Relaxed structures from a DFT study of one Au atom on free-standing monolayer 1T-PtSe2 with one Se vacancy in the upper face

They can include metastable forms and reference structures, such as a clean host or a free molecule. Learned potentials proposed many of the starting structures, and made any amorphous part.

A slab (AuPt16Se31, net moment 1 μB), relaxed in r2SCAN+rVV10:
48
Lattice="14.737 0 0 -7.3685 12.7626 0 0 0 17" pbc="T T F"
Se 10.906 2.212 7.038
Se 0.014 2.115 7.123
Se -1.843 5.313 7.143
Se -5.51 11.689 7.132
Se 1.846 11.702 7.144
Se 5.544 11.693 7.123
Se 3.702 2.144 7.151
Se 7.344 2.141 7.156
Se 1.845 5.312 7.161
Se 5.513 5.325 7.174
Se 9.187 5.332 7.156
Se -3.686 8.503 7.154
Se 0.006 8.505 7.153
Se 3.69 8.509 7.161
Se 7.362 8.484 7.151
Se -1.838 11.703 7.154
Pt 1.864 1.05 8.442
Pt 12.887 1.068 8.402
Pt 7.392 10.623 8.443
Pt 5.519 1.065 8.488
Pt 9.204 1.074 8.46
Pt -0.006 4.241 8.466
Pt 3.669 4.242 8.502
Pt 7.356 4.261 8.489
Pt 11.04 4.255 8.459
Pt -1.839 7.438 8.475
Pt 1.844 7.444 8.484
Pt 9.206 7.45 8.488
Pt 5.529 7.464 8.502
Pt -3.677 10.631 8.474
Pt 0.007 10.636 8.475
Pt 3.693 10.647 8.466
Se 11.081 0.026 9.756
Se 1.808 3.152 9.808
Se 5.521 3.187 9.826
Se 9.206 3.193 9.796
Se 12.887 3.153 9.756
Se -3.68 6.378 9.805
Se -0.002 6.37 9.803
Se 3.683 6.382 9.816
Se 7.369 6.388 9.826
Se -5.523 9.596 9.81
Se -1.834 9.567 9.803
Se 1.851 9.579 9.803
Se 5.543 9.621 9.808
Se -3.703 12.747 9.81
Se 0.005 12.761 9.805
Au -7.347 12.75 9.962

A slab (AuPt16Se31, net moment 1 μB), relaxed in r2SCAN+rVV10:
48
Lattice="14.737 0 0 -7.3685 12.7626 0 0 0 17" pbc="T T F"
Au 0.003 0.006 6.251
Se -0.003 2.086 7.955
Se -5.565 11.721 7.955
Se 5.56 11.721 7.956
Se 3.717 2.148 8.055
Se 7.366 2.141 8.094
Se 11.014 2.149 8.055
Se -1.847 5.326 8.072
Se 1.843 5.325 8.072
Se 5.535 5.312 8.095
Se 9.197 5.312 8.095
Se -3.682 8.504 8.073
Se -0.002 8.509 8.088
Se 3.678 8.503 8.072
Se 7.366 8.468 8.056
Se -1.837 11.699 8.072
Se 1.833 11.7 8.072
Pt 1.809 1.047 9.27
Pt 12.922 1.047 9.27
Pt 7.366 10.671 9.271
Pt 5.503 1.062 9.406
Pt 9.23 1.062 9.406
Pt 3.669 4.238 9.406
Pt 11.063 4.238 9.406
Pt -0.002 4.256 9.373
Pt 7.366 4.255 9.435
Pt -1.843 7.447 9.413
Pt 1.839 7.447 9.412
Pt 5.533 7.465 9.407
Pt 9.2 7.465 9.407
Pt -3.686 10.636 9.373
Pt -0.002 10.635 9.411
Pt 3.683 10.637 9.372
Se 3.591 0.003 10.671
Se 7.366 0.009 10.723
Se 11.141 0.003 10.671
Se 1.796 3.112 10.671
Se 12.936 3.113 10.671
Se 5.512 3.184 10.748
Se 9.221 3.185 10.749
Se -0.002 6.398 10.744
Se 3.689 6.378 10.723
Se 7.366 6.396 10.749
Se 11.044 6.378 10.723
Se -1.83 9.566 10.744
Se 1.827 9.566 10.743
Se 5.571 9.65 10.672
Se 9.162 9.65 10.672

A slab (AuPt16Se31, net moment 1 μB), relaxed in r2SCAN+rVV10:
48
Lattice="14.737 0 0 -7.3685 12.7626 0 0 0 17" pbc="T T F"
Au 9.122 9.52 6.287
Se -5.563 11.714 7.926
Se -0.039 2.153 7.977
Se 3.671 2.171 8.025
Se 7.331 2.161 8.048
Se 10.991 2.164 8.023
Se -1.875 5.33 8.031
Se 1.807 5.329 8.045
Se 9.16 5.326 8.034
Se -3.753 8.544 7.967
Se -0.028 8.518 8.03
Se 3.643 8.514 8.031
Se 7.349 8.504 7.959
Se -1.874 11.73 8.003
Se 1.807 11.724 8.017
Se 5.489 11.729 7.959
Se 5.482 5.328 8.061
Pt 7.329 10.698 9.233
Pt 1.771 1.081 9.257
Pt 12.887 1.066 9.259
Pt -1.872 7.456 9.35
Pt 9.162 7.489 9.333
Pt -3.733 10.666 9.295
Pt -0.037 10.657 9.339
Pt 3.657 10.661 9.321
Pt 5.468 1.083 9.358
Pt 9.195 1.081 9.36
Pt -0.038 4.262 9.351
Pt 3.626 4.251 9.388
Pt 7.329 4.276 9.385
Pt 11.026 4.257 9.362
Pt 1.806 7.455 9.371
Pt 5.48 7.474 9.374
Se 3.569 0.01 10.63
Se 11.089 0.018 10.644
Se -1.903 9.6 10.646
Se 5.539 9.659 10.628
Se 9.134 9.661 10.619
Se 7.33 0.021 10.667
Se 12.886 3.145 10.657
Se 1.761 3.156 10.68
Se 5.484 3.199 10.709
Se 9.182 3.206 10.701
Se -0.018 6.377 10.703
Se 3.618 6.377 10.713
Se 7.341 6.426 10.686
Se 11 6.412 10.656
Se 1.812 9.603 10.669

A slab (AuPt16Se31, net moment 1 μB), relaxed in r2SCAN+rVV10:
48
Lattice="14.737 0 0 -7.3685 12.7626 0 0 0 17" pbc="T T F"
Au 11.033 0.082 6.288
Se 5.515 11.701 7.924
Se 0.004 2.123 7.958
Se 3.706 2.141 8.021
Se 7.36 2.145 8.032
Se 11.015 2.124 7.957
Se -1.857 5.329 8.031
Se 1.841 5.314 8.016
Se 5.534 5.312 8.046
Se -3.697 8.512 8.044
Se -0.018 8.506 8.029
Se 3.686 8.499 8.002
Se 7.372 8.477 8.023
Se -5.525 11.698 7.975
Se -1.856 11.7 8.029
Se 1.866 11.719 7.967
Se 9.201 5.329 8.06
Pt 12.927 1.045 9.232
Pt 1.808 1.047 9.258
Pt 9.232 1.062 9.332
Pt -0.005 4.243 9.32
Pt 1.839 7.444 9.338
Pt -3.699 10.642 9.349
Pt -0.015 10.634 9.348
Pt 3.693 10.641 9.294
Pt 7.38 10.666 9.255
Pt 5.5 1.064 9.36
Pt 3.667 4.237 9.359
Pt 7.366 4.256 9.384
Pt 11.06 4.258 9.373
Pt -1.855 7.45 9.37
Pt 5.531 7.464 9.356
Pt 9.196 7.476 9.386
Se 11.126 0 10.618
Se 1.798 3.129 10.643
Se 12.923 3.115 10.627
Se 1.856 9.589 10.645
Se 5.553 9.645 10.628
Se 3.608 0.009 10.655
Se 7.38 0.009 10.654
Se 5.512 3.186 10.699
Se 9.223 3.171 10.685
Se -3.696 6.42 10.712
Se 0.001 6.371 10.669
Se 3.681 6.382 10.665
Se 7.356 6.393 10.707
Se -5.556 9.638 10.679
Se -1.876 9.569 10.701

A slab (AuPt16Se31, net moment 1 μB), relaxed in r2SCAN+rVV10:
48
Lattice="14.737 0 0 -7.3685 12.7626 0 0 0 17" pbc="T T F"
Se 0.273 2.429 6.886
Se 5.401 11.312 6.886
Se -5.511 11.69 6.997
Se 3.84 2.185 7.052
Se 1.899 5.332 7.08
Se 5.605 5.272 7.122
Se 7.396 8.345 7.052
Se -3.684 8.5 7.143
Se 3.7 8.452 7.08
Se -1.835 11.703 7.143
Se 7.461 2.107 7.246
Se 9.274 5.248 7.246
Se -1.865 5.336 7.232
Se -0.008 8.513 7.154
Se 1.815 11.71 7.233
Au 13.926 0.468 7.846
Se 11.277 1.997 7.774
Pt 1.916 1.128 8.223
Pt 7.349 10.539 8.223
Pt 3.729 4.246 8.428
Pt 1.855 7.438 8.439
Pt 5.555 7.41 8.428
Pt -3.71 10.65 8.421
Pt 5.526 1.059 8.482
Pt 7.402 4.235 8.542
Pt 0.066 4.34 8.466
Pt 9.214 7.447 8.482
Pt -1.848 7.475 8.506
Pt 3.643 10.535 8.466
Pt -0.029 10.626 8.506
Pt 9.182 0.999 8.681
Pt 11.094 4.311 8.681
Se 3.571 0.026 9.697
Se 1.878 3.151 9.702
Se 5.578 9.561 9.702
Se 9.131 9.657 9.697
Pt 12.29 1.412 9.849
Se 5.524 3.184 9.822
Se 0.03 6.443 9.827
Se 3.698 6.373 9.757
Se 7.373 6.387 9.822
Se 1.803 9.515 9.827
Se -1.888 9.598 9.817
Se -3.694 6.492 9.881
Se -0.101 12.715 9.881
Se 9.199 3.197 9.984
Se -1.655 3.62 10.114
Se 3.405 12.386 10.114

A slab (AuPt16Se31, net moment 1 μB), relaxed in r2SCAN+rVV10:
48
Lattice="14.737 0 0 -7.3685 12.7626 0 0 0 17" pbc="T T F"
Au 13.949 0.83 6.585
Se 0.74 2.599 6.9
Se 3.882 2.223 7.496
Se -1.886 5.312 7.517
Se 1.927 5.43 7.534
Se 5.468 11.526 7.461
Se -5.554 11.692 7.477
Se 10.935 2.09 7.611
Se 9.203 5.305 7.631
Se 5.586 5.353 7.609
Se 7.359 8.438 7.575
Se -3.706 8.5 7.585
Se -0.013 8.506 7.636
Se -1.847 11.707 7.619
Se 7.376 2.139 7.657
Se 3.639 8.523 7.67
Se 1.789 11.695 7.687
Pt 1.943 1.132 8.603
Pt 0.04 4.25 8.708
Pt 7.343 10.657 8.809
Pt 12.675 0.863 8.895
Pt 11.068 4.207 8.911
Pt 3.716 4.281 8.885
Pt -1.873 7.417 8.904
Pt 9.194 7.459 8.937
Pt -3.728 10.64 8.877
Pt 9.176 1.044 9.028
Pt 5.506 1.07 8.958
Pt 7.379 4.267 8.977
Pt 1.811 7.443 8.991
Pt 5.528 7.487 8.96
Pt -0.05 10.62 8.986
Pt 3.614 10.634 9.008
Se -1.728 3.017 10.029
Se 1.821 3.15 10.064
Se 3.523 0.026 10.152
Se -0.063 6.257 10.205
Se 11.045 6.351 10.234
Se 9.14 9.649 10.195
Se 5.507 3.207 10.277
Se 9.229 3.199 10.308
Se 3.686 6.381 10.273
Se 7.366 6.407 10.286
Se -1.915 9.546 10.254
Se 1.783 9.565 10.34
Se 5.554 9.643 10.253
Se -0.064 12.738 10.338
Se 3.577 12.699 10.415

A slab (AuPt16Se31, net moment 1 μB), relaxed in r2SCAN+rVV10:
48
Lattice="14.737 0 0 -7.3685 12.7626 0 0 0 17" pbc="T T F"
Au 12.622 1.922 6.562
Se 10.401 2.488 7.172
Se -1.8 5.277 7.642
Se 0.141 2.073 7.655
Se 3.788 2.097 7.728
Se 7.301 2.117 7.68
Se 1.897 5.276 7.698
Se 5.54 5.302 7.726
Se 9.161 5.378 7.685
Se -3.653 8.475 7.74
Se 0.049 8.471 7.701
Se 3.741 8.475 7.72
Se -5.463 11.621 7.736
Se 1.902 11.645 7.654
Se 5.646 11.639 7.735
Se -1.799 11.668 7.734
Se 7.42 8.464 7.772
Pt 9.241 1.047 8.9
Pt 11.036 4.237 8.898
Pt 1.918 0.967 8.993
Pt 0.029 4.203 8.981
Pt 7.375 4.236 9.032
Pt -1.791 7.394 9.018
Pt 1.89 7.404 9.029
Pt 0.065 10.598 9.023
Pt 3.745 10.618 9.014
Pt 7.444 10.591 9.038
Pt 13.117 0.925 9.082
Pt 5.556 1.018 9.088
Pt 3.705 4.198 9.055
Pt 5.571 7.435 9.072
Pt 9.242 7.434 9.091
Pt -3.62 10.586 9.073
Se 11.157 0.044 10.225
Se 12.891 3.095 10.218
Se 1.841 3.089 10.338
Se 9.25 3.15 10.269
Se -3.614 6.287 10.339
Se 0.039 6.304 10.324
Se 1.902 9.543 10.347
Se 0.125 12.734 10.336
Se 5.561 3.159 10.396
Se 3.718 6.341 10.365
Se 7.401 6.343 10.404
Se -1.763 9.514 10.37
Se -5.469 9.585 10.438
Se 5.585 9.597 10.384
Se -3.692 12.707 10.4

A slab (Pt16Se31), relaxed in r2SCAN+rVV10:
47
Lattice="14.737 0 0 -7.3685 12.7626 0 0 0 17" pbc="T T F"
Se -0.002 2.121 7.131
Se -5.536 11.705 7.129
Se 5.53 11.704 7.13
Se 3.708 2.143 7.186
Se 7.366 2.143 7.215
Se 11.023 2.144 7.186
Se -1.851 5.312 7.181
Se 1.846 5.312 7.181
Se 5.536 5.312 7.214
Se 9.196 5.312 7.214
Se -3.696 8.507 7.18
Se -0.002 8.51 7.18
Se 3.69 8.508 7.18
Se 7.366 8.479 7.185
Se -1.847 11.71 7.18
Se 1.842 11.709 7.181
Pt 1.809 1.047 8.42
Pt 12.924 1.046 8.42
Pt 7.366 10.674 8.419
Pt 5.501 1.063 8.528
Pt 9.231 1.063 8.528
Pt -0.003 4.242 8.486
Pt 3.669 4.237 8.527
Pt 11.064 4.237 8.528
Pt -1.848 7.444 8.503
Pt 1.842 7.445 8.504
Pt 5.534 7.467 8.527
Pt 9.198 7.468 8.527
Pt -3.699 10.644 8.484
Pt -0.003 10.64 8.503
Pt 3.693 10.644 8.485
Pt 7.366 4.256 8.557
Se 3.606 -0.001 9.81
Se 7.366 0.002 9.835
Se 11.126 -0.001 9.81
Se -1.806 3.127 9.81
Se 1.801 3.127 9.81
Se -0.003 6.375 9.825
Se 3.683 6.382 9.835
Se 11.05 6.383 9.835
Se -5.565 9.641 9.809
Se -1.853 9.578 9.824
Se 1.847 9.578 9.825
Se 5.561 9.64 9.809
Se 5.511 3.185 9.871
Se 9.22 3.185 9.871
Se 7.366 6.397 9.87
